Relaxed structures: P63/mmc V2AlC(0001) on R-3c InF3(11-20)

6 cells of V2AlC(0001) on 1 of InF3(11-20), with [11-20] along [1-10-1]; the film is strained by +1.9% and −0.9% in the plane and −0.3% along its normal. The learned potential PET-MAD placed the film on the substrate, for up to three pairs of terminations. DFT then relaxed up to 6 Å on each side of the interface, with the rest of the substrate held and the rest of the film rigid, and the same atoms of each slab alone.

The interface (12 Al, 12 C, 48 F, 16 In and 24 V atoms), relaxed in r2SCAN+rVV10:
112
Lattice="5.7461 0 0 1.2503 7.5689 0 0 0 48" pbc="T T F"
F 3.531 0.506 7.392
F 2.766 3.134 7.508
F 3.808 5.659 8.559
In 3.325 3.781 9.236
In 4.289 7.566 9.183
F 3.219 1.873 10.093
F 6.029 6.965 10.124
F 1.592 4.413 10.159
F 4.576 4.265 10.818
F 3.035 7.103 10.77
F 0.32 1.905 11.016
In 0.036 0.006 11.814
In 6.333 3.791 11.844
F 6.682 5.687 12.607
F 3.984 0.559 12.714
F 2.4 3.23 12.707
F 1.115 0.599 13.469
F 5.269 3.182 13.498
F 3.811 5.677 13.584
In 2.873 0 14.389
In 3.498 3.784 14.389
F 3.186 1.892 15.195
F 1.705 4.384 15.257
F 5.916 6.969 15.257
F 0.313 1.892 16.125
F 4.579 4.384 16.063
F 3.043 6.969 16.063
In 0 0 16.931
In 0.625 3.784 16.931
F 0.938 5.677 17.736
F 3.953 0.6 17.799
F 2.418 3.185 17.799
F 1.08 0.6 18.604
F 5.291 3.185 18.604
F 3.811 5.677 18.667
In 2.873 0 19.472
In 3.498 3.784 19.472
F 3.186 1.892 20.278
F 1.705 4.384 20.34
F 5.916 6.969 20.34
F 4.579 4.384 21.145
F 3.043 6.969 21.145
F 0.313 1.892 21.208
In 0 0 22.014
In 0.625 3.784 22.014
F 0.943 5.676 22.812
F 3.979 0.581 22.933
F 2.404 3.189 22.9
F 1.091 0.598 23.664
F 5.274 3.171 23.662
F 3.825 5.66 23.764
In 3.503 3.767 24.562
In 4.102 7.556 24.567
F 3.145 1.878 25.403
F 1.729 4.328 25.487
F 5.809 6.968 25.594
F 4.599 4.319 26.22
F 2.957 6.914 26.163
F 6.003 1.815 26.304
In 0.645 3.708 27.175
In 1.25 7.499 27.223
F 2.958 0.229 28.441
F 4.245 2.686 28.439
F 2.981 5.259 28.501
V 2.903 1.896 29.747
V 1.385 4.436 29.687
V 4.369 4.411 29.73
V 2.754 7 29.684
V 5.71 6.983 29.721
V 5.821 1.935 29.77
C 4.38 1.064 30.802
C 2.877 3.601 30.777
C 1.383 6.095 30.805
C 4.256 6.122 30.763
C 1.487 1.065 30.851
C 5.774 3.562 30.861
V 0.077 0.203 31.907
V 2.947 0.208 31.905
V 1.48 2.741 31.91
V 4.322 2.744 31.912
V 2.846 5.266 31.88
V 5.707 5.275 31.882
Al 2.901 1.893 34.071
Al 5.774 1.893 34.071
Al 1.402 4.416 34.071
Al 4.275 4.416 34.071
Al 2.776 6.939 34.071
Al 5.649 6.939 34.071
V 0.079 0.22 36.216
V 2.952 0.22 36.216
V 1.454 2.743 36.216
V 4.327 2.743 36.216
V 2.828 5.266 36.216
V 5.701 5.266 36.216
C 1.498 1.063 37.342
C 4.371 1.063 37.342
C 2.872 3.586 37.342
C 5.745 3.586 37.342
C 1.374 6.109 37.342
C 4.247 6.109 37.342
V 2.918 1.905 38.461
V 5.791 1.905 38.461
V 1.419 4.428 38.461
V 4.292 4.428 38.461
V 2.793 6.95 38.461
V 5.667 6.95 38.461
Al 0.093 0.229 40.659
Al 2.966 0.229 40.659
Al 1.467 2.752 40.659
Al 4.34 2.752 40.659
Al 2.842 5.275 40.659
Al 5.715 5.275 40.659

The strained slab of P63/mmc V2AlC(0001) alone (12 Al, 12 C and 24 V atoms), relaxed in r2SCAN+rVV10:
48
Lattice="5.7461 0 0 1.2503 7.5689 0 0 0 24" pbc="T T F"
V 2.92 1.884 6.533
V 5.793 1.884 6.533
V 1.421 4.407 6.533
V 4.295 4.407 6.533
V 2.796 6.93 6.533
V 5.669 6.93 6.533
C 1.5 1.037 7.567
C 4.373 1.037 7.567
C 2.874 3.56 7.567
C 5.747 3.56 7.567
C 1.376 6.083 7.567
C 4.249 6.083 7.567
V 0.086 0.193 8.715
V 2.959 0.193 8.715
V 1.46 2.716 8.715
V 4.333 2.716 8.715
V 2.835 5.239 8.715
V 5.708 5.239 8.715
Al 2.897 1.866 10.874
Al 5.77 1.866 10.874
Al 1.398 4.389 10.874
Al 4.272 4.389 10.874
Al 2.773 6.912 10.874
Al 5.646 6.912 10.874
V 0.075 0.192 13.019
V 2.949 0.192 13.019
V 1.45 2.715 13.019
V 4.323 2.715 13.019
V 2.824 5.238 13.019
V 5.698 5.238 13.019
C 1.494 1.036 14.144
C 4.367 1.036 14.144
C 2.869 3.559 14.144
C 5.742 3.559 14.144
C 1.37 6.082 14.144
C 4.243 6.082 14.144
V 2.914 1.877 15.263
V 5.787 1.877 15.263
V 1.415 4.4 15.263
V 4.289 4.4 15.263
V 2.79 6.923 15.263
V 5.663 6.923 15.263
Al 0.089 0.202 17.462
Al 2.962 0.202 17.462
Al 1.464 2.725 17.462
Al 4.337 2.725 17.462
Al 2.838 5.248 17.462
Al 5.711 5.248 17.462

The interface (12 Al, 12 C, 48 F, 16 In and 24 V atoms), relaxed in r2SCAN+rVV10:
112
Lattice="5.7461 0 0 1.2503 7.5689 0 0 0 48" pbc="T T F"
F 3.531 0.506 7.362
F 2.766 3.134 7.478
F 3.808 5.659 8.529
In 3.325 3.781 9.206
In 4.289 7.566 9.153
F 3.219 1.873 10.063
F 1.592 4.413 10.129
F 6.029 6.965 10.094
F 3.035 7.103 10.74
F 4.576 4.265 10.788
F 0.32 1.905 10.986
In 0.036 0.006 11.784
In 6.333 3.791 11.814
F 6.682 5.687 12.577
F 3.984 0.559 12.684
F 2.4 3.23 12.677
F 1.115 0.599 13.439
F 5.269 3.182 13.468
F 3.811 5.677 13.554
In 2.873 0 14.359
In 3.498 3.784 14.359
F 3.186 1.892 15.165
F 1.705 4.384 15.227
F 5.916 6.969 15.227
F 4.579 4.384 16.033
F 3.043 6.969 16.033
F 0.313 1.892 16.095
In 0 0 16.901
In 0.625 3.784 16.901
F 0.938 5.677 17.706
F 3.953 0.6 17.768
F 2.418 3.185 17.768
F 1.08 0.6 18.574
F 5.291 3.185 18.574
F 3.811 5.677 18.636
In 2.873 0 19.442
In 3.498 3.784 19.442
F 3.186 1.892 20.247
F 1.705 4.384 20.31
F 5.916 6.969 20.31
F 4.579 4.384 21.115
F 3.043 6.969 21.115
F 0.313 1.892 21.178
In 0 0 21.983
In 0.625 3.784 21.983
F 0.943 5.679 22.785
F 2.384 3.239 22.948
F 3.995 0.55 22.96
F 1.112 0.69 23.57
F 5.254 3.211 23.631
F 3.784 5.679 23.772
In 2.787 0.014 24.568
In 3.519 3.796 24.602
F 3.192 1.89 25.392
F 1.79 4.299 25.649
F 5.645 6.942 25.711
F 2.671 6.962 25.986
F 6.027 1.886 26.063
F 4.709 4.42 26.193
In 5.637 0.162 27.188
In 0.618 3.606 27.196
F 2.119 0.641 28.147
F 2.023 5.64 28.148
F 3.404 3.105 28.167
Al 4.957 0.582 29.794
Al 0.564 3.173 29.847
Al 2.131 0.604 29.852
Al 3.459 3.135 29.859
Al 1.981 5.612 29.876
Al 4.864 5.649 29.967
V 0.65 1.45 31.88
V 3.538 1.442 31.881
V 2.022 3.969 31.9
V 4.898 3.968 31.929
V 3.401 6.498 31.914
V 6.289 6.5 31.927
C 2.074 2.288 33.014
C 4.946 2.285 33.03
C 3.442 4.817 33.035
C 6.32 4.816 33.041
C 1.953 7.348 33.038
C 4.823 7.34 33.034
V 2.119 0.621 34.146
V 4.99 0.62 34.15
V 0.621 3.132 34.149
V 3.487 3.131 34.149
V 1.992 5.659 34.154
V 4.861 5.661 34.159
Al 0.679 1.467 36.288
Al 3.553 1.467 36.288
Al 2.054 3.99 36.288
Al 4.927 3.99 36.288
Al 3.428 6.513 36.288
Al 6.301 6.513 36.288
V 2.128 0.619 38.438
V 5.001 0.619 38.438
V 0.629 3.142 38.438
V 3.502 3.142 38.438
V 2.004 5.665 38.438
V 4.877 5.665 38.438
C 2.081 2.299 39.565
C 4.954 2.299 39.565
C 3.455 4.822 39.565
C 6.328 4.822 39.565
C 1.957 7.345 39.565
C 4.83 7.345 39.565
V 0.659 1.454 40.621
V 3.532 1.454 40.621
V 2.034 3.977 40.621
V 4.907 3.977 40.621
V 3.408 6.5 40.621
V 6.281 6.5 40.621

The strained slab of P63/mmc V2AlC(0001) alone (12 Al, 12 C and 24 V atoms), relaxed in r2SCAN+rVV10:
48
Lattice="5.7461 0 0 1.2503 7.5689 0 0 0 24" pbc="T T F"
Al 2.04 0.605 6.613
Al 4.913 0.605 6.613
Al 0.541 3.128 6.613
Al 3.414 3.128 6.613
Al 1.916 5.651 6.613
Al 4.789 5.651 6.613
V 0.599 1.448 8.748
V 3.472 1.448 8.748
V 1.974 3.971 8.748
V 4.847 3.971 8.748
V 3.348 6.494 8.748
V 6.221 6.494 8.748
C 2.018 2.295 9.869
C 4.891 2.295 9.869
C 3.393 4.818 9.869
C 6.266 4.818 9.869
C 1.894 7.341 9.869
C 4.767 7.341 9.869
V 2.062 0.616 10.989
V 4.935 0.616 10.989
V 0.563 3.139 10.989
V 3.436 3.139 10.989
V 1.938 5.662 10.989
V 4.811 5.662 10.989
Al 0.625 1.468 13.127
Al 3.498 1.468 13.127
Al 1.999 3.991 13.127
Al 4.872 3.991 13.127
Al 3.374 6.514 13.127
Al 6.247 6.514 13.127
V 2.073 0.62 15.276
V 4.946 0.62 15.276
V 0.575 3.143 15.276
V 3.448 3.143 15.276
V 1.949 5.666 15.276
V 4.822 5.666 15.276
C 2.026 2.3 16.404
C 4.9 2.3 16.404
C 3.401 4.823 16.404
C 6.274 4.823 16.404
C 1.902 7.346 16.404
C 4.775 7.346 16.404
V 0.605 1.455 17.459
V 3.478 1.455 17.459
V 1.979 3.978 17.459
V 4.852 3.978 17.459
V 3.354 6.501 17.459
V 6.227 6.501 17.459
